Relaxed crystal structures

ZnGeTeO6 (P42nm), relaxed in r2SCAN+rVV10:
{"group": "P4_2nm", "cell": {"a": 4.556, "c": 8.953}, "sites": [["Zn", "2a", 0, 0, 0], ["Ge", "2a", 0, 0, 0.3305], ["Te", "2a", 0, 0, 0.6666], ["O", "4c", 0.3144, 0.3144, 0.9964], ["O", "4c", 0.2957, 0.2957, 0.3231], ["O", "4c", 0.3001, 0.3001, 0.6758]]}
